Relaxed surfaces of BeSb2Sr2 (Ibam)

Miller indices refer to the conventional cell with roughly a = 13.4 Å, b = 6.8 Å, c = 6.5 Å. A slab's termination, or an adsorbate's site, needn't be the most stable one. Unless it was free, the lattice is the bulk crystal's, which may come from another functional.

A (100) slab (4 Be, 8 Sb and 8 Sr atoms), relaxed in r2SCAN+rVV10:
20
Lattice="6.5737 0 0 0 6.7824 0 0 0 25.7257" pbc="T T F"
Sr 3.287 1.408 7.769
Sr 0 5.374 7.769
Sb 0 2.003 8.042
Sb 3.287 4.779 8.042
Be 1.643 3.391 9.528
Be 4.93 3.391 9.528
Sb 3.287 2.033 11
Sb 0 4.75 11
Sr 0 1.362 11.349
Sr 3.287 5.42 11.349
Sr 3.287 2.029 14.376
Sr 0 4.753 14.376
Sb 0 1.358 14.726
Sb 3.287 5.424 14.726
Be 1.643 0 16.198
Be 4.93 0 16.198
Sb 3.287 1.388 17.684
Sb 0 5.395 17.684
Sr 0 1.983 17.957
Sr 3.287 4.8 17.957

A (310) slab (6 Be, 12 Sb and 12 Sr atoms), relaxed in r2SCAN+rVV10:
30
Lattice="6.5737 0 0 3.2869 12.1652 0 0 0 28.1149" pbc="T T F"
Sr 3.287 6.09 7.873
Sb 6.574 6.234 8.384
Sb 3.287 8.573 9.909
Sr 6.574 9.172 9.958
Be 4.949 6.578 10.385
Be 8.198 6.578 10.385
Sb 3.287 4.633 10.742
Sr 6.574 3.951 10.763
Sr 3.287 11.377 11.6
Sb 6.574 11.745 12.09
Sb 6.574 6.897 12.372
Sr 3.287 7.203 13.001
Sb 6.574 1.937 13.46
Sr 3.287 2.699 13.468
Be 1.737 0 14.057
Be 4.836 0 14.057
Sr 6.574 9.467 14.647
Sb 3.287 10.228 14.655
Sr 6.574 4.962 15.114
Sb 3.287 5.268 15.743
Sb 3.287 0.42 16.025
Sr 6.574 0.788 16.515
Sb 6.574 7.532 17.373
Sr 3.287 8.214 17.352
Be 1.663 5.588 17.729
Be 4.911 5.588 17.729
Sr 3.287 2.994 18.157
Sb 6.574 3.593 18.206
Sb 3.287 5.932 19.731
Sr 6.574 6.075 20.242

A (001) slab (8 Be, 16 Sb and 16 Sr atoms), relaxed in r2SCAN+rVV10:
40
Lattice="6.7824 0 0 0 13.3402 0 0 0 28.5474" pbc="T T F"
Be 0 0 8.487
Sr 1.395 5.001 9.246
Sr 5.387 8.339 9.246
Sb 1.407 1.521 9.287
Sb 5.376 11.819 9.287
Sb 4.801 5.161 9.357
Sb 1.982 8.179 9.357
Sr 4.705 1.986 9.498
Sr 2.078 11.355 9.498
Be 3.391 6.67 10.898
Be 0 0 10.973
Sb 5.416 1.422 12.645
Sr 5.43 4.843 12.582
Sb 2.024 5.197 12.594
Sb 4.759 8.143 12.594
Sr 1.352 8.497 12.582
Sb 1.366 11.918 12.645
Sr 2.004 1.848 12.721
Sr 4.778 11.493 12.721
Be 3.391 6.67 14.196
Be 0 0 14.351
Sr 1.387 4.822 15.827
Sr 5.395 8.518 15.827
Sb 4.758 5.248 15.903
Sb 2.025 8.092 15.903
Sb 1.367 1.473 15.953
Sr 4.743 1.827 15.966
Sr 2.039 11.513 15.966
Sb 5.415 11.867 15.953
Be 0 0 17.649
Be 3.391 6.67 17.575
Sr 5.469 4.685 19.05
Sr 1.313 8.656 19.05
Sb 5.373 1.509 19.19
Sb 1.409 11.831 19.19
Sr 1.996 1.669 19.301
Sb 1.984 5.149 19.26
Sb 4.798 8.191 19.26
Sr 4.786 11.671 19.301
Be 3.391 6.67 20.06
